Relaxed surfaces of Hf9TiSnO21 (P-1)

Miller indices refer to the conventional cell with roughly a = 5.1 Å, b = 5.2 Å, c = 29.0 Å, alpha = 84.7°, beta = 87.7°, gamma = 89.6°. A slab's termination, or an adsorbate's site, needn't be the most stable one. Unless it was free, the lattice is the bulk crystal's, which may come from another functional.

A (110) slab (54 Hf, 126 O, 6 Sn and 6 Ti atoms), relaxed in r2SCAN with the first 84 atoms held:
192
Lattice="7.2139 0 0 1.104 28.9162 0 0 0 27.8004" pbc="T T F"
O 1.811 5.897 11.639
Hf 6.524 20.184 11.714
Hf 3.651 7.138 11.839
O 4.224 16.549 11.924
O 7.487 18.235 11.855
O 1.182 20.931 11.895
O 7.047 27.157 11.919
O 4.617 5.227 11.968
O 5.538 7.871 12
Sn 2.535 15.178 12.061
Sn 6.093 15.31 12.132
O 3.091 22.617 12.193
O 4.011 25.26 12.225
O 1.581 3.331 12.274
O 7.446 9.557 12.298
O 1.142 12.253 12.338
O 4.404 13.939 12.268
Hf 4.978 23.35 12.354
Hf 2.105 10.304 12.479
Hf 1.129 22.95 12.649
O 6.817 24.591 12.554
Hf 6.909 2.389 12.712
O 3.996 11.478 12.713
O 1.221 0.747 12.802
Hf 5.491 9.865 12.776
Hf 3.062 1.985 13.001
O 4.029 0.075 13.132
O 6.46 22.011 13.085
O 4.946 2.72 13.16
O 3.581 8.932 13.196
O 2.284 17.618 13.434
O 3.447 20.101 13.383
O 2.097 27.096 13.438
O 6.852 4.397 13.476
O 0.558 7.046 13.504
Hf 4.301 18.158 13.472
Hf 1.521 5.133 13.636
O 6.214 19.448 13.694
O 3.364 6.367 13.836
O 6.019 16.845 13.823
Ti 7.768 18.006 13.816
Hf 4.888 4.726 13.924
Hf 7.425 26.155 13.876
Ti 4.546 12.875 13.984
O 6.294 14.036 13.978
O 1.735 24.514 13.964
O 6.1 11.433 14.107
Hf 3.578 25.748 14.165
Hf 0.798 12.723 14.328
O 4.541 23.835 14.296
O 5.461 26.484 14.325
O 3.002 3.785 14.362
O 1.653 10.78 14.417
O 2.815 13.263 14.366
O 1.518 21.949 14.604
O 7.367 28.161 14.641
O 7.18 1.89 14.669
O 5.853 8.87 14.715
Hf 2.037 28.896 14.799
O 2.774 1.218 14.999
Hf 6.822 21.015 15.024
O 1.103 19.403 15.088
Hf 5.404 28.492 15.088
O 5.496 6.29 15.246
Hf 3.971 7.931 15.152
Hf 2.995 20.577 15.322
Hf 7.335 7.531 15.446
O 0.695 16.942 15.532
O 3.958 18.628 15.463
O 4.867 21.323 15.503
O 3.518 27.55 15.527
O 1.088 5.62 15.575
O 2.008 8.264 15.607
Sn 6.22 15.571 15.668
Sn 2.564 15.703 15.74
O 6.776 23.01 15.8
O 7.696 25.653 15.833
O 5.266 3.723 15.881
O 3.917 9.95 15.905
O 4.826 12.646 15.945
O 0.875 14.331 15.876
Hf 1.449 23.743 15.962
Hf 5.789 10.697 16.086
O 3.288 24.984 16.162
O 5.747 8.385 7.565
O 1.897 7.905 7.856
O 5.396 5.846 8.024
Hf 3.977 7.431 8.066
Hf 7.193 6.869 8.34
O 1.203 5.315 8.404
O 5.117 3.019 8.7
O 4.742 11.837 8.758
O 3.812 9.251 8.875
Hf 5.723 10.155 8.904
O 0.473 11.012 9.003
O 1.298 2.503 9.087
O 4.758 0.544 9.197
Hf 3.34 2.101 9.241
Hf 1.827 9.483 9.297
Hf 6.587 1.606 9.488
O 1.577 28.875 9.538
O 5.569 17.28 9.589
O 7.23 8.493 9.651
O 7.054 19.717 9.819
Hf 5.091 4.776 9.904
O 3.943 6.672 9.867
O 5.63 26.702 9.867
O 3.22 3.985 9.993
Hf 0.725 18.033 10.007
O 2.589 19.089 10.073
Hf 1.234 4.402 10.177
O 6.837 6.022 10.245
O 2.305 16.556 10.207
O 2.455 13.528 10.325
Ti 4.001 17.605 10.321
O 5.25 24.234 10.382
Hf 3.875 25.801 10.384
O 1.798 26.163 10.353
Ti 0.953 12.449 10.46
O 2.501 11.008 10.559
Hf 4.345 12.368 10.643
O 6.441 13.01 10.569
Hf 7.104 25.254 10.649
O 6.626 3.42 10.688
O 0.915 23.582 10.728
O 5.314 10.455 10.828
O 3.363 1.453 11.054
O 2.169 8.485 11.096
O 5.003 21.487 11.139
O 3.704 27.72 11.108
Hf 5.583 28.472 11.083
O 6.248 0.88 11.394
Hf 1.717 28.107 11.36
Hf 3.195 20.604 11.464
Hf 7.491 7.522 11.593
O 4.65 18.967 11.559
O 7.662 11.927 16.249
Hf 4.828 23.345 16.205
Hf 1.895 10.25 16.317
O 4.962 1.086 16.406
Hf 3.384 2.765 16.441
O 0.634 0.512 16.746
Hf 6.73 2.401 16.72
O 1.396 3.163 16.7
O 7.314 9.394 16.657
O 2.926 22.377 16.727
O 6.032 18.144 16.936
O 7.167 20.595 16.991
Hf 5.209 5.618 17.15
O 4.19 7.31 17.065
Hf 0.853 18.562 17.103
O 5.691 27.462 17.114
O 2.675 19.806 17.28
O 3.303 4.73 17.446
Hf 1.225 5.077 17.417
O 7.066 6.655 17.411
Ti 1.174 13.279 17.437
O 2.427 17.188 17.484
Ti 4.361 18.313 17.481
O 5.488 24.853 17.55
O 2.739 14.397 17.56
Hf 3.875 26.467 17.626
O 2.47 11.78 17.775
O 1.887 26.888 17.821
O 6.678 4.188 17.933
Hf 4.274 12.743 17.897
O 1.168 24.179 17.937
Hf 7.228 26.096 17.904
O 5.415 11.214 18.012
O 5.117 22.373 18.148
Hf 4.625 0.35 18.314
O 3.535 2.016 18.262
O 7.214 13.983 18.512
Hf 3.324 21.355 18.498
O 6.457 1.424 18.6
O 4.656 16.79 18.644
Hf 1.764 28.775 18.559
O 3.805 28.389 18.712
O 4.723 19.834 18.787
Hf 6.673 20.741 18.881
O 7.583 19.014 19.007
O 1.387 21.578 19.073
O 7.197 27.868 19.099
Sn 2.877 15.829 19.213
O 4.568 14.107 19.378
O 3.937 25.582 19.4
Hf 5.152 23.999 19.456
Sn 6.111 15.403 19.7
Hf 1.181 23.458 19.747
O 6.956 25.047 19.775
O 3.271 22.998 19.938
O 6.611 22.52 20.221

A (110) slab (54 Hf, 126 O, 6 Sn and 6 Ti atoms), relaxed in r2SCAN with the first 82 atoms held:
192
Lattice="7.2139 0 0 1.104 28.9162 0 0 0 27.9659" pbc="T T F"
O 1.221 0.747 11.635
Hf 3.062 1.985 11.835
O 6.46 22.011 11.919
O 4.029 0.075 11.965
O 4.946 2.72 11.993
O 3.581 8.932 12.03
O 3.447 20.101 12.217
O 6.852 4.397 12.309
O 0.558 7.046 12.338
O 2.284 17.618 12.268
Hf 4.301 18.158 12.306
O 2.097 27.096 12.272
Hf 1.521 5.133 12.469
O 6.214 19.448 12.527
Ti 7.768 18.006 12.65
O 3.364 6.367 12.67
O 6.019 16.845 12.656
Hf 7.425 26.155 12.71
Hf 4.888 4.726 12.758
Ti 4.546 12.875 12.818
O 6.294 14.036 12.811
O 1.735 24.514 12.798
O 6.1 11.433 12.94
Hf 3.578 25.748 12.998
O 4.541 23.835 13.13
O 3.002 3.785 13.196
Hf 0.798 12.723 13.162
O 2.815 13.263 13.2
O 5.461 26.484 13.158
O 1.653 10.78 13.251
O 1.518 21.949 13.438
O 7.18 1.89 13.502
O 5.853 8.87 13.549
O 7.367 28.161 13.474
Hf 2.037 28.896 13.633
O 2.774 1.218 13.832
O 1.103 19.403 13.921
Hf 6.822 21.015 13.858
Hf 5.404 28.492 13.922
Hf 3.971 7.931 13.985
O 5.496 6.29 14.08
Hf 2.995 20.577 14.155
Hf 7.335 7.531 14.28
O 3.958 18.628 14.296
O 4.867 21.323 14.336
O 1.088 5.62 14.409
O 2.008 8.264 14.441
O 0.695 16.942 14.366
O 3.518 27.55 14.36
Sn 6.22 15.571 14.502
Sn 2.564 15.703 14.573
O 6.776 23.01 14.634
O 5.266 3.723 14.715
O 3.917 9.95 14.739
O 0.875 14.331 14.709
O 7.696 25.653 14.666
O 4.826 12.646 14.779
Hf 1.449 23.743 14.795
Hf 5.789 10.697 14.92
O 3.288 24.984 14.995
Hf 4.813 23.343 15.09
O 4.906 1.14 15.243
Hf 3.38 2.782 15.153
Hf 1.962 10.258 15.217
O 0.467 11.871 15.154
Hf 6.747 2.378 15.442
O 2.931 22.404 15.527
O 0.5 0.468 15.573
O 1.417 3.113 15.601
O 7.266 9.325 15.637
O 7.131 20.494 15.824
O 3.323 4.79 15.917
O 4.243 7.439 15.945
O 5.969 18.011 15.875
Hf 0.772 18.551 15.913
O 5.782 27.489 15.879
Hf 5.205 5.526 16.077
O 2.684 19.841 16.135
O 7.049 6.76 16.277
O 2.489 17.237 16.264
Ti 4.238 18.399 16.257
Hf 3.895 26.547 16.317
O 5.129 3.217 7.567
O 1.277 2.765 7.851
O 4.79 0.686 8.031
Hf 3.355 2.277 8.075
Hf 6.586 1.718 8.342
O 0.594 0.155 8.397
O 5.641 17.303 8.46
O 7.088 19.709 8.644
O 4.137 6.648 8.683
O 5.626 26.761 8.704
O 3.188 4.094 8.883
Hf 5.116 4.993 8.888
O 2.358 16.548 8.941
Hf 7.886 17.984 8.869
O 2.591 19.063 8.948
O 7.045 5.926 8.962
O 1.802 26.226 9.109
Ti 4.027 17.618 9.153
O 5.243 24.286 9.208
Hf 3.848 25.85 9.242
Hf 1.202 4.376 9.277
O 8.099 23.644 9.535
Hf 7.084 25.342 9.491
O 6.638 3.36 9.645
O 3.335 1.512 9.87
O 4.995 21.506 9.894
Hf 5.6 28.531 9.897
O 2.115 8.526 9.992
O 3.724 27.747 9.975
O 6.241 0.881 10.244
Hf 1.741 28.164 10.172
Hf 3.182 20.585 10.297
Hf 0.354 7.592 10.416
O 4.679 18.995 10.382
O 1.852 5.931 10.515
Hf 6.5 20.248 10.48
Hf 3.649 7.216 10.558
O 5.538 8.07 10.578
O 7.463 18.176 10.721
O 1.199 20.961 10.69
O 7.137 27.19 10.686
O 4.743 5.31 10.811
Sn 2.535 15.252 10.846
O 4.197 16.601 10.786
O 7.372 9.631 11.048
Sn 6.02 15.257 10.975
O 3.078 22.609 10.985
O 1.585 3.363 11.083
Hf 4.96 23.306 11.089
O 3.888 25.235 11.066
O 1.208 12.233 11.241
Hf 2.067 10.451 11.348
O 4.314 14.095 11.295
Hf 1.126 22.97 11.392
O 6.752 24.662 11.405
O 4.053 11.364 11.475
Hf 6.901 2.381 11.593
Hf 5.45 9.864 11.732
Hf 1.32 5.138 16.343
O 5.501 24.895 16.35
Ti 1.014 13.269 16.375
O 2.742 14.426 16.436
O 2.588 11.814 16.52
O 1.899 26.919 16.638
O 6.746 4.242 16.663
Hf 7.244 26.135 16.728
Hf 4.41 13.056 16.755
O 6.511 13.719 16.81
O 1.155 24.201 16.764
O 5.443 11.144 16.867
O 5.108 22.435 16.991
Hf 4.618 0.458 17.148
O 3.595 2.138 17.064
O 2.309 9.261 17.081
Hf 3.322 21.419 17.341
O 6.468 1.469 17.413
O 3.81 28.467 17.431
Hf 1.737 28.807 17.407
Hf 0.483 8.295 17.482
O 4.721 19.926 17.598
Hf 6.667 20.749 17.734
O 1.866 6.766 17.815
O 4.482 17.128 17.751
Hf 3.84 7.724 17.874
O 7.587 19.024 17.856
O 1.369 21.617 17.853
O 7.194 27.9 17.939
O 4.698 6.005 17.979
Sn 2.767 16.013 18.108
O 3.948 25.67 18.146
O 5.798 8.506 18.185
Sn 6.248 15.891 18.198
O 1.287 12.962 18.334
O 4.548 14.584 18.289
Hf 5.127 24.098 18.274
O 0.413 10.116 18.536
Hf 2.317 10.917 18.597
Hf 1.148 23.485 18.575
O 6.943 25.081 18.608
O 4.104 12.149 18.677
Hf 5.605 10.532 18.78
O 3.245 23.058 18.764
O 6.602 22.534 19.051
O 3.783 9.581 19.165
Ti 4.745 13.538 19.909
O 6.196 12.052 20.121
O 6.418 14.583 20.122
Hf 0.843 13.134 20.182
O 1.74 11.45 20.431
O 3.174 13.86 20.626

A (11-2) slab (54 Hf, 126 O, 6 Sn and 6 Ti atoms), relaxed in r2SCAN with the first 92 atoms held:
192
Lattice="7.2139 0 0 1.2593 30.5658 0 0 0 28.4437" pbc="T T F"
O 1.142 13.667 11.749
Ti 7.768 19.606 11.828
O 0.345 0.787 11.983
O 7.696 27.514 11.983
Hf 7.5 8.898 12.092
O 6.019 18.479 12.109
O 6.531 4.682 12.303
O 7.446 11.038 12.347
Hf 2.105 11.806 12.347
O 3.996 13.002 12.297
Hf 6.822 22.816 12.292
Hf 3.651 8.579 12.472
O 5.538 9.329 12.456
O 3.288 26.94 12.461
O 1.811 7.326 12.57
O 6.776 24.937 12.575
Hf 1.449 25.687 12.559
Hf 5.491 11.45 12.739
O 1.103 21.264 12.734
Hf 2.995 22.46 12.684
O 4.867 23.228 12.684
O 5.782 29.583 12.728
O 6.294 15.787 12.922
Hf 4.813 25.368 12.939
O 3.495 2.913 13.048
O 4.617 6.752 13.048
Ti 4.546 14.66 13.203
O 3.958 20.599 13.282
O 3.581 10.642 13.368
Hf 3.895 28.772 13.376
O 6.303 2.338 13.527
O 2.815 15.127 13.482
O 2.579 0.336 13.645
Hf 4.462 1.088 13.625
Hf 0.798 14.593 13.573
O 2.931 24.559 13.585
O 6.1 13.287 13.662
O 7.909 18.978 13.747
O 1.932 29.198 13.734
O 1.581 4.981 13.794
O 5.42 27.198 13.849
Hf 7.263 28.445 13.752
Hf 0.615 0.763 14.002
O 0.558 8.883 14.112
O 1.653 12.726 14.118
Sn 6.22 17.677 14.203
Sn 2.564 17.822 14.241
O 7.131 22.773 14.326
O 8.226 26.617 14.332
Hf 6.909 4.17 14.442
O 3.364 8.301 14.595
O 6.852 6.301 14.71
Hf 1.521 7.054 14.691
O 0.875 16.522 14.697
O 7.203 30.518 14.65
Hf 3.062 3.845 14.818
O 4.946 4.597 14.798
O 2.684 22.212 14.782
O 1.221 2.595 14.917
O 5.853 10.94 14.858
Hf 7.986 20.906 14.871
O 5.969 20.372 14.961
Hf 4.888 6.727 15.068
O 5.203 24.857 15.076
O 4.826 14.9 15.162
Ti 4.238 20.839 15.241
O 4.029 2.02 15.396
O 4.166 28.747 15.396
Hf 3.971 10.131 15.504
O 2.489 19.712 15.521
O 3.002 5.916 15.715
O 7.681 14.235 15.71
Hf 3.293 24.049 15.705
O 3.917 12.271 15.76
Hf 5.789 13.039 15.76
Hf 7.335 9.812 15.885
O 2.008 10.562 15.868
O 6.973 28.174 15.873
O 5.496 8.559 15.983
O 3.246 26.171 15.988
Hf 5.133 26.921 15.972
O 0.993 0.251 16.141
O 4.788 22.497 16.147
Hf 6.679 23.693 16.097
O 1.337 24.461 16.097
Hf 1.962 12.684 16.152
O 2.765 17.02 16.335
Hf 1.284 26.601 16.352
O 7.18 4.147 16.461
O 1.088 7.986 16.461
Ti 1.016 15.893 16.615
O 7.642 21.832 16.694
O 7.075 20.457 7.494
O 5.656 18.079 7.878
O 2.6 19.949 7.948
Hf 7.917 18.834 8.117
O 5.018 22.569 8.293
O 2.376 17.493 8.454
Ti 4.044 18.539 8.481
O 4.118 26.289 8.55
Hf 3.191 21.713 8.889
O 1.173 22.208 9.041
O 3.015 23.849 9.01
O 6.952 25.657 8.981
Hf 6.487 21.384 9.148
Hf 4.979 24.619 9.128
O 4.693 20.184 9.363
O 2.067 28.41 9.383
O 7.116 1.619 9.613
Hf 1.121 24.214 9.645
O 7.49 19.453 9.877
O 2.753 1.002 10.05
Hf 7.496 27.566 9.975
O 5.479 28.09 10.078
O 7.31 29.711 10.134
O 6.487 23.379 10.227
Hf 3.598 27.233 10.196
Hf 2.029 30.529 10.217
O 4.223 17.907 10.291
O 5.042 3.759 10.422
O 1.78 26.012 10.488
Sn 2.567 16.587 10.718
Hf 5.393 30.124 10.71
O 4.18 7.652 10.754
Sn 6.036 16.551 10.851
O 3.341 21.575 10.891
O 4.557 25.384 10.922
Hf 3.278 2.939 11.04
O 1.257 3.475 11.125
O 6.993 6.982 11.096
Hf 6.593 2.612 11.243
O 3.083 5.108 11.179
Hf 4.997 5.954 11.268
O 3.567 29.288 11.285
O 4.31 15.581 11.435
Hf 4.367 19.737 11.45
O 6.207 21.01 11.367
O 2.114 9.735 11.521
O 2.272 19.094 11.546
O 4.784 1.363 11.557
O 1.537 23.666 11.643
Hf 1.16 5.515 11.763
Hf 7.624 29.984 16.68
O 7.246 11.833 16.8
O 2.741 3.57 16.887
O 6.512 16.405 16.898
O 6.67 25.764 16.923
Hf 4.417 15.762 16.994
O 4.474 19.919 17.009
O 2.577 14.49 17.077
Hf 0.931 2.321 17.201
O 5.217 6.211 17.159
Hf 3.787 29.545 17.175
O 6.267 1.458 17.319
O 1.791 28.517 17.347
O 5.701 30.392 17.264
Hf 4.246 1.994 17.404
O 4.227 10.115 17.522
O 5.443 13.924 17.553
Sn 2.748 18.948 17.593
Hf 3.391 5.375 17.734
Sn 6.217 18.913 17.726
O 4.604 27.847 17.69
O 2.482 1.174 18.022
O 7.004 9.487 17.956
Hf 6.755 4.971 18.227
Hf 5.186 8.266 18.248
O 2.297 12.121 18.216
O 4.56 17.592 18.152
O 1.474 5.788 18.31
O 4.772 3.931 18.394
O 3.304 7.409 18.366
Hf 1.288 7.933 18.469
O 1.294 16.046 18.567
O 0.408 3.314 18.831
Hf 7.663 11.285 18.798
O 6.717 7.089 19.061
O 4.091 15.315 19.081
Hf 3.805 10.88 19.316
Hf 2.297 14.115 19.296
O 5.769 11.651 19.434
O 7.611 13.291 19.403
O 1.832 9.842 19.462
Hf 5.593 13.786 19.555
O 4.666 9.21 19.894
Ti 4.74 16.96 19.963
O 6.408 18.006 19.99
O 3.766 12.93 20.151
Hf 0.867 16.665 20.327
O 6.184 15.55 20.495
O 3.128 17.42 20.565
O 1.709 15.043 20.95
